Relaxed structures: amorphous C32N28H20Si20 at 2.563 g/cm³

A learned potential made each cell by melting and quenching, and DFT then relaxed it at 0 K.

A cell of the glass, at a fixed density (C37H23N33Si23), relaxed in r2SCAN+rVV10:
116
Lattice="10.0693 0 0 0 10.0693 0 0 0 10.0693" pbc="T T T"
Si 5.839 0.358 0.067
N 1 4.876 0.052
N 5.661 6.159 0.469
C 9.47 9.007 0.529
N 1.616 0.951 0.557
Si 3.162 1.713 0.633
C 9.364 7.546 0.606
Si 6.724 7.491 0.753
C 2.09 7.778 0.892
Si 9.981 3.966 1.03
H 4.207 8.486 0.955
N 6.03 3.465 1.184
C 0.603 0.919 1.446
C 3.394 7.972 1.431
C 9.698 9.966 1.471
N 3.454 4.795 1.554
Si 5.197 4.998 1.586
N 6.128 0.678 1.742
C 10.032 6.943 1.738
C 1.254 7.279 1.909
N 8.895 4.884 2.093
N 3.733 2.121 2.202
Si 5.486 2.182 2.248
N 1.09 3.178 2.239
N 6.783 8.051 2.395
C 0.41 1.884 2.451
C 8.923 0.091 2.724
Si 2.846 3.568 2.657
H 8.343 4.307 2.729
C 9.44 6.012 2.664
C 3.329 7.676 2.729
Si 7.1 9.747 2.765
N 5.727 5.552 3.15
C 2.029 7.124 3.153
C 9.383 1.455 3.264
H 9.288 9.397 3.442
H 2.123 6.085 3.501
Si 5.816 7.241 3.591
C 4.2 8.133 3.726
N 6.014 2.711 3.806
C 9.527 6.273 4.022
N 3.638 4.054 4.154
Si 5.385 4.252 4.232
C 1.354 7.957 4.198
N 6.709 0.059 4.405
C 8.812 1.975 4.457
C 0.14 7.423 4.642
C 3.573 8.938 4.626
C 2.096 9.105 4.629
Si 6.995 1.732 4.833
H 8.208 4.711 4.926
H 2.877 1.572 4.954
H 1 4.849 5.033
C 8.789 5.61 5.044
C 1.429 0.175 5.069
H 0.354 0.091 5.226
N 1.919 1.422 5.254
N 6.245 7.433 5.253
N 9.447 2.663 5.377
Si 6.077 9.138 5.642
N 1.496 4.31 5.74
Si 3.173 4.433 5.765
N 5.867 4.687 5.809
C 4.296 9.507 5.777
H 4.179 0.523 5.854
Si 0.912 2.738 5.965
C 9.75 7.449 5.986
C 8.91 6.335 6.209
Si 5.391 6.322 6.263
N 3.678 5.98 6.355
N 6.583 2.076 6.497
H 3.845 9.104 6.69
N 3.845 3.247 6.884
Si 5.614 3.437 7.021
H 1.14 8.663 6.981
C 0.205 8.142 7.097
N 6.824 9.489 7.15
H 9.575 0.464 7.412
H 8.911 3.59 7.539
H 1.914 5.966 7.507
C 8.547 6.006 7.601
C 2.96 6.269 7.609
H 4.531 0.703 7.721
Si 7.295 1 7.682
N 1.152 2.513 7.697
H 7.693 5.344 7.676
H 2.974 7.345 7.736
H 1.628 0.178 7.844
N 5.732 6.882 7.835
N 8.966 1.06 7.959
H 9.393 5.433 8.015
Si 2.86 2.488 8.095
Si 6.813 8.182 8.231
C 2.585 9.872 8.19
C 9.677 8.012 8.307
C 3.677 0.792 8.394
Si 9.593 2.616 8.392
C 8.4 7.256 8.472
N 6.091 4.12 8.578
N 3.533 5.614 8.831
C 2.672 8.756 8.929
Si 5.26 5.666 8.951
N 6.689 1.522 9.201
H 3.675 8.49 9.246
H 0.616 5.683 9.639
C 0.228 8.34 9.576
N 3.042 3.074 9.672
C 1.661 8.167 9.722
N 4.192 0.69 9.82
Si 6.971 3.132 9.808
N 6.335 8.815 9.777
H 1.621 0.132 10.035
N 8.862 3.161 9.983
Si 2.714 4.69 10.046
C 8.267 6.855 9.968
H 8.339 5.772 10.062

A cell of the glass, at a fixed density (C36H23N31Si23), relaxed in r2SCAN+rVV10:
113
Lattice="9.9833 0 0 0 9.9833 0 0 0 9.9833" pbc="T T T"
N 1.92 6.562 0.183
N 7.284 8.121 0.209
N 6.266 2.529 0.4
Si 9.39 4.338 0.394
Si 8.421 9.46 0.351
N 5.322 0.114 0.617
N 3.909 4.771 0.68
Si 0.32 6.925 0.72
C 0.128 8.832 0.691
N 1.051 3.934 0.817
N 4.483 7.455 0.771
H 4.607 6.43 0.873
Si 5.776 8.459 0.877
N 3.064 1.762 1.038
Si 1.335 2.241 1.093
Si 6.391 1.17 1.472
C 4.575 4.113 1.531
H 2.838 8.948 1.645
N 7.968 0.575 1.748
H 5.598 4.476 1.769
C 8.432 4.163 1.927
C 0.651 9.132 2.062
Si 4.011 2.475 2.301
H 7.925 3.303 2.349
C 2.026 8.926 2.338
C 9.637 6.364 2.388
H 2.614 4.629 2.489
C 6.141 7.858 2.619
N 0.594 1.93 2.716
H 9.006 7.223 2.685
N 5.568 1.777 2.84
C 8.838 5.132 2.77
H 2.357 6.302 2.783
Si 9.142 0.842 3.138
H 0.435 6.452 3.144
C 2.791 5.401 3.209
H 3.858 5.585 3.341
C 9.86 9.111 3.302
N 6.222 7.024 3.433
N 2.894 2.415 3.605
C 1.444 2.758 3.568
C 2.115 8.432 3.591
H 6.187 4.268 3.715
H 4.276 9.34 3.72
H 2.963 7.908 3.969
C 8.845 5.115 4.235
C 0.825 8.376 4.2
Si 6.375 1.37 4.322
C 1.109 3.883 4.261
H 6.842 9.014 4.27
N 8.115 1.687 4.415
C 2.15 4.981 4.518
N 5.886 4.677 4.596
C 4.664 9.218 4.736
C 6.116 9.637 4.783
C 9.77 4.141 4.889
C 0.632 7.191 4.917
Si 6.624 6.188 4.951
C 8.407 6.184 5.043
H 4.569 8.166 5.001
Si 3.415 1.822 5.115
H 2.931 4.572 5.164
C 1.767 6.279 5.178
N 5.218 2.148 5.515
C 3.82 0.052 5.732
Si 8.85 2.724 5.7
C 9.462 6.844 5.748
H 6.442 9.619 5.812
H 0.061 4.608 5.854
C 2.675 6.895 5.945
Si 5.855 3.684 5.969
H 3.674 6.505 6.021
H 7.588 8.66 6.225
N 2.487 2.561 6.329
N 5.815 6.719 6.34
C 2.655 9.447 6.396
C 2.22 8.128 6.548
N 7.468 3.427 6.613
C 1.379 1.666 6.665
H 6.276 7.56 6.706
C 1.626 0.338 6.864
N 9.976 2.109 6.936
Si 4.867 0.961 7.003
C 9.709 7.38 6.994
N 4.809 4.236 7.192
C 0.932 8.12 7.158
C 7.839 8.821 7.266
H 9.628 9.773 7.356
C 0.66 9.498 7.593
N 6.382 0.754 7.697
Si 3.338 3.267 7.714
Si 5.269 5.832 7.745
C 7.523 0.001 7.885
H 3.16 6.196 7.867
C 8.638 7.815 7.882
Si 7.487 4.05 8.212
N 4.055 1.707 8.349
N 2.312 4.265 8.438
N 3.931 6.679 8.353
H 6.36 1.418 8.459
Si 9.469 1.868 8.612
N 6.777 5.574 8.654
N 8.287 0.547 8.962
N 8.841 3.42 9.025
Si 7.94 6.832 9.139
C 6.434 3.069 9.36
Si 1.134 9.698 9.37
N 2.838 9.302 9.495
Si 3.216 7.573 9.623
N 0.736 1.394 9.709
Si 3.804 0.742 9.81
N 9.238 5.94 9.777
Si 2.299 4.833 9.966

A cell of the glass, at a fixed density (C37H23N33Si23), relaxed in r2SCAN+rVV10:
116
Lattice="10.0693 0 0 0 10.0693 0 0 0 10.0693" pbc="T T T"
H 7.363 0.491 0.089
N 6.197 6.596 0.1
Si 6.683 8.235 0.273
N 2.879 8.904 0.346
C 9.922 0.551 0.406
H 1.615 6.567 0.359
Si 4.323 9.853 0.352
H 2.55 4.171 0.532
C 1.271 0.807 0.6
Si 9.223 7.075 0.622
N 9.101 5.341 0.703
C 5.624 4.149 0.774
H 9.387 9.999 1.101
C 6.726 3.154 1.178
N 5.589 9.124 1.242
C 2.224 9.903 1.21
H 1.336 1.685 1.269
N 8.067 8.142 1.356
N 3.42 0.726 1.466
Si 5.706 5.82 1.597
N 0.487 7.034 1.742
Si 8.076 4.398 1.78
H 6.482 1.118 1.856
Si 0.368 5.269 1.911
H 5.099 2.177 2.13
C 6.186 2.115 2.154
N 1.995 4.814 2.291
N 4.542 6.871 2.487
N 1.86 9.528 2.626
N 9.487 4.04 2.746
N 6.982 5.416 2.716
Si 5.234 8.556 2.856
N 8.396 0.433 3.038
Si 1.024 8.031 3.028
Si 8.21 8.775 2.959
Si 3.165 6.003 3.076
Si 3.164 0.626 3.155
H 6.507 2.262 3.171
Si 2.252 3.757 3.666
N 6.727 8.49 3.763
C 8.554 1.241 3.92
N 3.169 2.265 3.882
N 9.572 8.225 3.851
N 4.409 9.736 3.881
N 2.021 6.943 3.965
N 3.613 4.755 4.175
Si 9.488 3.779 4.448
Si 6.809 5.056 4.395
H 5.035 6.635 4.697
C 8.606 2.186 4.843
Si 4.359 3.391 4.85
N 6.049 3.532 4.847
N 1.072 4.254 4.85
H 2.574 8.679 4.913
N 8.35 4.903 5.108
C 5.925 6.392 5.279
Si 1.624 5.92 5.365
Si 6.698 8.055 5.429
Si 4.67 0.08 5.57
Si 9.687 8.155 5.554
C 2.195 9.37 5.644
Si 6.979 2.406 5.835
N 5.916 1.086 6.123
N 0.192 6.608 6.096
C 0.838 9.343 6.124
C 2.96 0.23 6.264
N 8.161 8.429 6.288
N 4.008 3.24 6.533
N 5.459 8.846 6.461
Si 8.971 5.54 6.552
C 5.515 6.037 6.636
N 2.882 6.29 6.559
H 4.872 8.136 6.908
C 0.736 0.177 7.111
C 3.043 2.845 7.145
C 4.157 6.13 7.176
H 2.314 6.768 7.255
C 2.085 0.748 7.406
C 9.668 4.188 7.47
H 9.903 0.419 7.649
N 7.789 6.209 7.617
C 7.505 2.641 7.677
H 1.663 4.82 7.733
C 6.415 5.989 7.658
Si 6.157 0.104 7.772
C 2.117 2.199 7.813
C 8.954 3.022 7.914
C 0.846 4.162 7.966
Si 8.097 7.874 7.983
N 7.447 1.208 8.132
H 2.442 0.131 8.248
C 4.294 6.118 8.533
H 3.042 8.311 8.453
H 4.218 1.165 8.601
C 9.778 2.303 8.737
C 1.081 2.902 8.698
N 6.862 8.783 8.721
H 1.276 6.405 8.753
N 4.811 0.384 8.884
C 6.755 3.327 8.872
H 1.399 8.637 8.947
C 5.704 5.852 8.96
N 9.401 7.802 9.105
C 5.762 4.353 9.309
C 2.327 8.179 9.28
H 9.647 8.78 9.322
C 3.223 5.772 9.403
C 2.062 6.686 9.462
C 7.757 1.314 9.567
C 9.236 1.342 9.641
H 1.47 3.068 9.703
H 1.756 1.123 9.756
H 4.39 2.671 9.753
C 7.094 2.594 9.939
C 4.523 3.737 9.887
C 3.324 4.562 9.978

A cell of the glass, at a fixed density (C37H23N33Si23), relaxed in r2SCAN+rVV10:
116
Lattice="10.0693 0 0 0 10.0693 0 0 0 10.0693" pbc="T T T"
C 7.728 6.085 0.022
C 7.599 3.625 0.211
C 7.953 8.589 0.152
N 4.555 6.429 0.338
C 7.69 1.024 0.44
N 2.472 2.153 0.399
Si 4.133 2.179 0.476
N 1.079 9.966 0.678
N 4.674 3.743 0.922
N 0.332 2.938 1.01
H 9.398 3.031 0.986
H 7.563 6.124 1.093
H 7.562 3.737 1.295
H 0.259 5.522 1.284
H 0.574 9.29 1.252
Si 4.898 9.533 1.341
Si 1.261 1.524 1.43
H 2.239 5.515 1.427
C 8.382 8.538 1.469
H 6.289 9.343 1.598
N 4.353 1.034 1.722
C 7.939 0.859 1.883
H 8.667 7.592 1.908
Si 4.188 6.698 2.024
C 2.478 6.191 2.243
C 0.195 5.832 2.319
C 8.405 9.667 2.294
N 4.124 8.38 2.367
Si 5.224 3.934 2.578
H 8.289 5.062 2.649
N 6.669 3.3 2.927
C 1.332 6.446 2.924
N 5.19 5.668 2.964
N 1.702 1.533 3.129
C 9.162 5.569 3.051
Si 3.485 1.481 3.169
H 9.316 3.444 3.249
Si 7.498 1.989 3.435
N 3.976 3.103 3.504
H 9.557 8.614 3.741
C 8.838 9.428 3.706
Si 3.787 8.687 4.042
H 9.319 0.241 4.129
C 9.128 2.839 4.143
C 1.19 7.112 4.206
N 4.033 0.328 4.328
H 7.984 9.183 4.349
C 9.163 5.851 4.42
Si 0.889 2.332 4.54
Si 5.397 6.079 4.626
C 2.101 8.06 4.706
N 4.935 7.751 4.938
N 6.728 1.172 4.959
Si 3.59 3.659 5.043
C 8.047 5.104 5.032
C 0.064 6.705 5.01
N 1.832 3.707 5.186
C 8.321 3.664 5.155
N 6.916 5.702 5.206
Si 5.084 1.012 5.542
N 4.199 5.199 5.525
H 0.779 0.283 5.684
H 7.38 7.69 5.756
H 8.637 0.975 5.868
N 1.016 1.248 5.905
C 1.839 8.592 5.977
C 7.673 1.438 6.112
N 4.354 2.492 6.146
C 7.792 2.939 6.211
C 9.968 7.206 6.333
N 6.998 8.42 6.355
H 2.543 9.308 6.37
Si 5.33 8.334 6.512
Si 1.488 4.324 6.776
C 0.746 8.251 6.788
H 8.814 9.129 6.805
N 4.886 9.952 6.877
Si 3.929 5.761 7.118
N 9.976 4.34 7.328
N 2.217 5.79 7.297
C 9.026 6.614 7.262
C 7.948 8.781 7.367
Si 1.55 1.465 7.511
C 7.467 3.36 7.506
C 9.016 5.206 7.475
C 7.422 1.067 7.581
H 6.915 5.412 7.608
N 4.603 7.258 7.663
N 2.282 3.037 7.783
Si 4.093 2.982 7.76
C 7.67 4.718 8.009
N 0.469 8.885 8.019
H 9.726 2.617 8.094
C 8.251 7.472 8.06
N 4.537 4.562 8.25
C 7.608 9.954 8.225
N 2.522 0.282 8.289
Si 4.242 0.278 8.418
C 7.374 2.25 8.351
H 9.705 8.474 8.427
N 0.279 1.984 8.624
N 4.667 1.854 8.922
Si 1.669 6.192 8.925
H 9.799 1.337 9.185
H 0.244 6.336 9.181
Si 4.131 7.656 9.29
Si 1.65 9.236 9.255
C 7.885 7.319 9.43
N 2.41 7.689 9.397
C 7.665 4.801 9.504
Si 1.435 3.236 9.693
N 4.63 9.234 9.691
C 7.733 9.895 9.662
C 7.509 2.303 9.774
N 2.238 4.816 9.814
Si 4.048 4.866 9.892

A cell of the glass, at a fixed density (C37H23N33Si23), relaxed in r2SCAN+rVV10:
116
Lattice="10.0693 0 0 0 10.0693 0 0 0 10.0693" pbc="T T T"
C 7.791 4.211 0.194
C 1.04 5.568 0.199
H 8.079 0.983 0.263
C 3.482 1.666 0.334
C 4.288 4.185 0.29
C 8.915 6.715 0.275
H 0.247 9.148 0.26
C 1.14 2.782 0.434
N 7.381 8.641 0.421
H 3.316 4.523 0.689
H 1.963 5.403 0.736
N 2.673 8.764 0.663
Si 5.731 9.076 0.791
C 2.067 1.899 0.88
C 0.094 6.301 0.862
H 6.369 1.271 1.042
C 9.788 2.821 1.035
C 8.068 7.545 1.006
H 9.569 1.753 1.219
H 7.605 4.525 1.213
C 4.49 1.674 1.48
H 4.235 7.452 1.53
C 5.593 0.685 1.598
C 4.967 4.066 1.652
N 5.179 7.781 1.702
C 2.245 8.893 1.875
N 0.357 6.776 2.098
C 1.917 1.307 2.171
N 4.692 2.791 2.267
C 5.632 5.016 2.398
N 7.833 7.334 2.42
Si 6.191 6.747 2.545
C 2.154 0.047 2.611
H 5.995 0.693 2.612
H 7.93 1.618 2.598
Si 9.363 3.381 2.888
N 2.172 4.05 2.945
N 7.84 2.528 3.046
Si 1.627 7.475 2.954
Si 9.218 6.731 3.43
Si 1.792 2.554 3.522
N 9.174 4.955 3.559
N 3.086 6.725 3.597
N 0.235 2.511 4.149
Si 4.396 2.609 4.13
Si 2.805 5.038 4.093
Si 5.718 4.941 4.243
N 0.408 7.765 4.184
N 4.414 9.236 4.241
Si 2.874 0.041 4.284
N 5.778 6.774 4.426
N 3.002 1.746 4.532
Si 7.199 2.433 4.637
N 5.695 1.645 4.687
N 4.273 4.228 4.692
Si 4.17 7.546 4.664
N 6.964 4.117 5.01
Si 8.464 4.97 5.128
Si 5.534 0.026 5.224
N 8.328 6.664 5.171
N 7.09 9.309 5.327
H 0.827 5.404 5.412
N 2.176 9.24 5.548
C 1.888 5.415 5.636
Si 7.012 7.595 5.621
N 8.243 1.642 5.741
Si 0.665 8.348 5.731
Si 9.751 2.486 5.755
H 2.208 6.407 5.887
N 9.319 4.056 6.283
Si 8.213 0.084 6.419
N 3.892 7.398 6.427
H 1.678 3.522 6.527
N 9.736 9.45 6.625
C 2.18 4.462 6.665
Si 3.306 9.037 6.845
N 4.786 10 6.795
H 1.346 1.204 6.906
N 0.683 1.956 7.003
H 7.067 5.156 7.063
N 0.865 7.507 7.253
N 6.503 7.721 7.294
C 4.489 6.505 7.404
H 1.469 6.749 7.53
H 6.734 3.572 7.717
C 8.857 4.101 7.683
C 7.389 4.442 7.817
C 2.965 4.458 7.752
H 2.756 2.375 7.89
C 5.724 6.723 7.894
Si 5.923 9.311 7.895
N 7.447 0.048 8.018
Si 0.674 8.994 8.054
C 3.926 5.398 8.199
H 8.332 6.868 8.226
N 2.37 9.58 8.206
H 8.306 2.088 8.284
C 0.378 2.317 8.374
C 9.604 5.133 8.493
C 9.042 2.843 8.562
C 2.759 3.223 8.582
H 4.778 2.615 8.943
H 0.489 1.404 8.956
C 8.606 6.141 9
C 1.304 3.357 9.131
C 0.673 4.773 9.147
C 7.323 5.138 9.142
C 6 5.956 9.188
C 4.718 5.178 9.314
N 4.97 9.294 9.334
N 9.872 9.375 9.442
C 3.905 2.896 9.55
Si 8.231 9.827 9.53
Si 3.332 9.902 9.611
C 8.776 3.31 10.028
H 6.079 6.687 9.995
